Relaxed crystal structures

Y16CoSi31 (Fmm2), relaxed in r2SCAN:
{"group": "Fmm2", "cell": {"a": 15.611, "b": 16.08, "c": 14.565}, "sites": [["Y", "8c", 0, 0.1261, 0], ["Y", "8c", 0, 0.1266, 0.4969], ["Y", "16e", 0.1235, 0.125, 0.7483], ["Y", "16e", 0.1262, 0.1265, 0.2498], ["Y", "16e", 0.2492, 0.1249, 0.9974], ["Co", "4a", 0, 0, 0.3296], ["Si", "4a", 0, 0, 0.1802], ["Si", "4a", 0, 0, 0.6627], ["Si", "4a", 0, 0, 0.8269], ["Si", "8b", 0.25, 0.25, 0.1664], ["Si", "8b", 0.25, 0.25, 0.3282], ["Si", "8c", 0, 0.2486, 0.168], ["Si", "8c", 0, 0.2487, 0.3305], ["Si", "8d", 0.1192, 0, 0.4071], ["Si", "8d", 0.1216, 0, 0.9212], ["Si", "8d", 0.1229, 0, 0.084], ["Si", "8d", 0.1254, 0, 0.5726], ["Si", "8d", 0.2467, 0, 0.8333], ["Si", "8d", 0.2485, 0, 0.6671], ["Si", "16e", 0.1248, 0.2495, 0.5799], ["Si", "16e", 0.1257, 0.2499, 0.9171]]}

Y16NiSi31 (Fmm2), no spin, relaxed in r2SCAN:
{"group": "Fmm2", "cell": {"a": 15.581, "b": 16.069, "c": 14.625}, "sites": [["Y", "8c", 0, 0.126, 0], ["Y", "8c", 0, 0.1266, 0.4972], ["Y", "16e", 0.1235, 0.1252, 0.7477], ["Y", "16e", 0.1272, 0.1265, 0.2483], ["Y", "16e", 0.2494, 0.1246, 0.9962], ["Ni", "4a", 0, 0, 0.3301], ["Si", "4a", 0, 0, 0.179], ["Si", "4a", 0, 0, 0.6638], ["Si", "4a", 0, 0, 0.8277], ["Si", "8b", 0.25, 0.25, 0.1659], ["Si", "8b", 0.25, 0.25, 0.3275], ["Si", "8c", 0, 0.2487, 0.1672], ["Si", "8c", 0, 0.2477, 0.3296], ["Si", "8d", 0.1213, 0, 0.4074], ["Si", "8d", 0.1222, 0, 0.9209], ["Si", "8d", 0.123, 0, 0.0836], ["Si", "8d", 0.1246, 0, 0.5723], ["Si", "8d", 0.2463, 0, 0.8307], ["Si", "8d", 0.2481, 0, 0.6656], ["Si", "16e", 0.1248, 0.2495, 0.579], ["Si", "16e", 0.1256, 0.2498, 0.9166]]}

Y16Si31P (Fmm2), relaxed in r2SCAN:
{"group": "Fmm2", "cell": {"a": 15.376, "b": 16.072, "c": 15.021}, "sites": [["Y", "8c", 0, 0.1252, 0], ["Y", "8c", 0, 0.126, 0.4929], ["Y", "16e", 0.1237, 0.1242, 0.7487], ["Y", "16e", 0.1256, 0.1252, 0.2473], ["Y", "16e", 0.2486, 0.1252, 0.4994], ["Si", "4a", 0, 0, 0.1719], ["Si", "4a", 0, 0, 0.3311], ["Si", "4a", 0, 0, 0.8455], ["Si", "8b", 0.25, 0.25, 0.1662], ["Si", "8b", 0.25, 0.25, 0.3268], ["Si", "8c", 0, 0.2493, 0.6701], ["Si", "8c", 0, 0.2499, 0.3307], ["Si", "8d", 0.1185, 0, 0.5759], ["Si", "8d", 0.1236, 0, 0.0811], ["Si", "8d", 0.1277, 0, 0.4156], ["Si", "8d", 0.1303, 0, 0.9217], ["Si", "8d", 0.2469, 0, 0.662], ["Si", "8d", 0.2493, 0, 0.8226], ["Si", "16e", 0.124, 0.2499, 0.5785], ["Si", "16e", 0.1262, 0.2486, 0.9179], ["P", "4a", 0, 0, 0.6932]]}

Y16Si31P (Fmm2), relaxed in PBEsol:
{"group": "Fmm2", "cell": {"a": 15.38, "b": 15.684, "c": 14.915}, "sites": [["Y", "8c", 0, 0.1248, 0], ["Y", "8c", 0, 0.1259, 0.4942], ["Y", "16e", 0.1234, 0.1241, 0.7491], ["Y", "16e", 0.1257, 0.125, 0.2476], ["Y", "16e", 0.2487, 0.125, 0.4989], ["Si", "4a", 0, 0, 0.1704], ["Si", "4a", 0, 0, 0.3305], ["Si", "4a", 0, 0, 0.841], ["Si", "8b", 0.25, 0.25, 0.1668], ["Si", "8b", 0.25, 0.25, 0.3276], ["Si", "8c", 0, 0.2496, 0.3302], ["Si", "8c", 0, 0.2499, 0.6693], ["Si", "8d", 0.1189, 0, 0.577], ["Si", "8d", 0.1246, 0, 0.0809], ["Si", "8d", 0.127, 0, 0.4164], ["Si", "8d", 0.1288, 0, 0.9208], ["Si", "8d", 0.2468, 0, 0.6635], ["Si", "8d", 0.2494, 0, 0.8244], ["Si", "16e", 0.1244, 0.25, 0.0787], ["Si", "16e", 0.1258, 0.2487, 0.918], ["P", "4a", 0, 0, 0.6857]]}

LiY16Si31 (Fmm2), relaxed in r2SCAN:
{"group": "Fmm2", "cell": {"a": 15.969, "b": 16.32, "c": 14.068}, "sites": [["Li", "4a", 0, 0, 0], ["Y", "8d", 0.126, 0, 0.3322], ["Y", "8d", 0.1268, 0, 0.8283], ["Y", "16e", 0.1253, 0.2497, 0.3331], ["Y", "16e", 0.1259, 0.1232, 0.5818], ["Y", "16e", 0.1265, 0.1296, 0.0847], ["Si", "4a", 0, 0, 0.1668], ["Si", "4a", 0, 0, 0.5011], ["Si", "4a", 0, 0, 0.6674], ["Si", "8b", 0.25, 0.25, 0.1655], ["Si", "8b", 0.25, 0.25, 0.4985], ["Si", "8c", 0, 0.1228, 0.4143], ["Si", "8c", 0, 0.1244, 0.7503], ["Si", "8c", 0, 0.1252, 0.9179], ["Si", "8c", 0, 0.1266, 0.2479], ["Si", "8c", 0, 0.2475, 0.4984], ["Si", "8c", 0, 0.2483, 0.6653], ["Si", "8d", 0.2427, 0, 0.9997], ["Si", "8d", 0.2492, 0, 0.1672], ["Si", "16e", 0.2495, 0.1246, 0.4161], ["Si", "16e", 0.2495, 0.1253, 0.749]]}

Y16CdSi31 (Fmm2), no spin, relaxed in r2SCAN:
{"group": "Fmm2", "cell": {"a": 15.979, "b": 16.723, "c": 13.876}, "sites": [["Cd", "4a", 0, 0, 0.0008], ["Y", "8d", 0.1273, 0, 0.3335], ["Y", "8d", 0.1278, 0, 0.8243], ["Y", "16e", 0.1259, 0.2509, 0.3335], ["Y", "16e", 0.126, 0.1239, 0.5806], ["Y", "16e", 0.1273, 0.1315, 0.0857], ["Si", "4a", 0, 0, 0.179], ["Si", "4a", 0, 0, 0.4919], ["Si", "4a", 0, 0, 0.6596], ["Si", "8b", 0.25, 0.25, 0.1679], ["Si", "8b", 0.25, 0.25, 0.4987], ["Si", "8c", 0, 0.1266, 0.4162], ["Si", "8c", 0, 0.1203, 0.7462], ["Si", "8c", 0, 0.1302, 0.9139], ["Si", "8c", 0, 0.1297, 0.2477], ["Si", "8c", 0, 0.249, 0.5006], ["Si", "8c", 0, 0.2451, 0.6684], ["Si", "8d", 0.2427, 0, 0.9967], ["Si", "8d", 0.2478, 0, 0.1653], ["Si", "16e", 0.2502, 0.1253, 0.4167], ["Si", "16e", 0.2498, 0.1242, 0.7477]]}

Y16RhSi31 (Fmm2), relaxed in r2SCAN:
{"group": "Fmm2", "cell": {"a": 15.709, "b": 16.058, "c": 14.57}, "sites": [["Y", "8c", 0, 0.1262, 0], ["Y", "8c", 0, 0.1267, 0.4983], ["Y", "16e", 0.1231, 0.1255, 0.7474], ["Y", "16e", 0.1275, 0.127, 0.2476], ["Y", "16e", 0.2489, 0.1251, 0.9967], ["Rh", "4a", 0, 0, 0.3292], ["Si", "4a", 0, 0, 0.1716], ["Si", "4a", 0, 0, 0.6623], ["Si", "4a", 0, 0, 0.8255], ["Si", "8b", 0.25, 0.25, 0.1653], ["Si", "8b", 0.25, 0.25, 0.3276], ["Si", "8c", 0, 0.2476, 0.3296], ["Si", "8c", 0, 0.2485, 0.1667], ["Si", "8d", 0.1205, 0, 0.9194], ["Si", "8d", 0.1245, 0, 0.0814], ["Si", "8d", 0.1249, 0, 0.4102], ["Si", "8d", 0.1256, 0, 0.5744], ["Si", "8d", 0.2449, 0, 0.8322], ["Si", "8d", 0.2487, 0, 0.6667], ["Si", "16e", 0.1248, 0.2495, 0.5794], ["Si", "16e", 0.1256, 0.2499, 0.4162]]}

Y16CuSi31 (Fmm2), relaxed in r2SCAN:
{"group": "Fmm2", "cell": {"a": 16.006, "b": 16.615, "c": 13.749}, "sites": [["Y", "8d", 0.1254, 0, 0], ["Y", "8d", 0.127, 0, 0.4971], ["Y", "16e", 0.1249, 0.125, 0.249], ["Y", "16e", 0.1251, 0.2487, 0.5007], ["Y", "16e", 0.1269, 0.1268, 0.7516], ["Cu", "4a", 0, 0, 0.6675], ["Si", "4a", 0, 0, 0.162], ["Si", "4a", 0, 0, 0.3319], ["Si", "4a", 0, 0, 0.8321], ["Si", "8b", 0.25, 0.25, 0.1658], ["Si", "8b", 0.25, 0.25, 0.335], ["Si", "8c", 0, 0.1192, 0.5863], ["Si", "8c", 0, 0.1233, 0.4158], ["Si", "8c", 0, 0.1251, 0.9153], ["Si", "8c", 0, 0.1276, 0.085], ["Si", "8c", 0, 0.2461, 0.6654], ["Si", "8c", 0, 0.249, 0.3354], ["Si", "8d", 0.2469, 0, 0.665], ["Si", "8d", 0.2497, 0, 0.8342], ["Si", "16e", 0.2494, 0.1252, 0.0845], ["Si", "16e", 0.2499, 0.1246, 0.4154]]}

Y16AlSi31 (Fmm2), relaxed in r2SCAN:
{"group": "Fmm2", "cell": {"a": 16.005, "b": 16.671, "c": 13.814}, "sites": [["Y", "8d", 0.1265, 0, 0], ["Y", "8d", 0.1259, 0, 0.4948], ["Y", "16e", 0.1255, 0.1249, 0.2467], ["Y", "16e", 0.1263, 0.1278, 0.7443], ["Y", "16e", 0.1255, 0.2495, 0.9954], ["Al", "4a", 0, 0, 0.829], ["Si", "4a", 0, 0, 0.1644], ["Si", "4a", 0, 0, 0.333], ["Si", "4a", 0, 0, 0.6567], ["Si", "8b", 0.25, 0.25, 0.1614], ["Si", "8b", 0.25, 0.25, 0.3305], ["Si", "8c", 0, 0.1231, 0.0815], ["Si", "8c", 0, 0.1258, 0.4114], ["Si", "8c", 0, 0.1257, 0.9124], ["Si", "8c", 0, 0.1271, 0.5805], ["Si", "8c", 0, 0.2479, 0.1607], ["Si", "8c", 0, 0.2499, 0.8297], ["Si", "8d", 0.2463, 0, 0.8305], ["Si", "8d", 0.249, 0, 0.6615], ["Si", "16e", 0.25, 0.125, 0.0804], ["Si", "16e", 0.2498, 0.1249, 0.4113]]}

Y16HgSi31 (Fmm2), relaxed in r2SCAN:
{"group": "Fmm2", "cell": {"a": 15.99, "b": 16.715, "c": 13.868}, "sites": [["Y", "8d", 0.1273, 0, 0], ["Y", "8d", 0.1279, 0, 0.4916], ["Y", "16e", 0.1259, 0.124, 0.2472], ["Y", "16e", 0.1259, 0.2488, 0.5001], ["Y", "16e", 0.1273, 0.1311, 0.7522], ["Hg", "4a", 0, 0, 0.6676], ["Si", "4a", 0, 0, 0.1582], ["Si", "4a", 0, 0, 0.326], ["Si", "4a", 0, 0, 0.8457], ["Si", "8b", 0.25, 0.25, 0.1656], ["Si", "8b", 0.25, 0.25, 0.3349], ["Si", "8c", 0, 0.1201, 0.413], ["Si", "8c", 0, 0.1269, 0.0828], ["Si", "8c", 0, 0.1301, 0.5806], ["Si", "8c", 0, 0.1298, 0.9142], ["Si", "8c", 0, 0.2448, 0.3352], ["Si", "8c", 0, 0.2494, 0.1673], ["Si", "8d", 0.2441, 0, 0.6631], ["Si", "8d", 0.2478, 0, 0.8317], ["Si", "16e", 0.2498, 0.124, 0.4144], ["Si", "16e", 0.2497, 0.1254, 0.5834]]}

Y16InSi31 (Fmm2), relaxed in r2SCAN:
{"group": "Fmm2", "cell": {"a": 16.007, "b": 16.76, "c": 13.87}, "sites": [["Y", "8d", 0.1274, 0, 0], ["Y", "8d", 0.1283, 0, 0.4909], ["Y", "16e", 0.1261, 0.1235, 0.2473], ["Y", "16e", 0.1261, 0.2496, 0.4996], ["Y", "16e", 0.1272, 0.1321, 0.7514], ["In", "4a", 0, 0, 0.6659], ["Si", "4a", 0, 0, 0.1591], ["Si", "4a", 0, 0, 0.3266], ["Si", "4a", 0, 0, 0.8471], ["Si", "8b", 0.25, 0.25, 0.1648], ["Si", "8b", 0.25, 0.25, 0.3343], ["Si", "8c", 0, 0.1198, 0.4137], ["Si", "8c", 0, 0.125, 0.0814], ["Si", "8c", 0, 0.1306, 0.9127], ["Si", "8c", 0, 0.1339, 0.581], ["Si", "8c", 0, 0.2438, 0.335], ["Si", "8c", 0, 0.2461, 0.1672], ["Si", "8d", 0.2442, 0, 0.6629], ["Si", "8d", 0.2472, 0, 0.8315], ["Si", "16e", 0.2498, 0.1242, 0.414], ["Si", "16e", 0.2498, 0.1252, 0.5832]]}
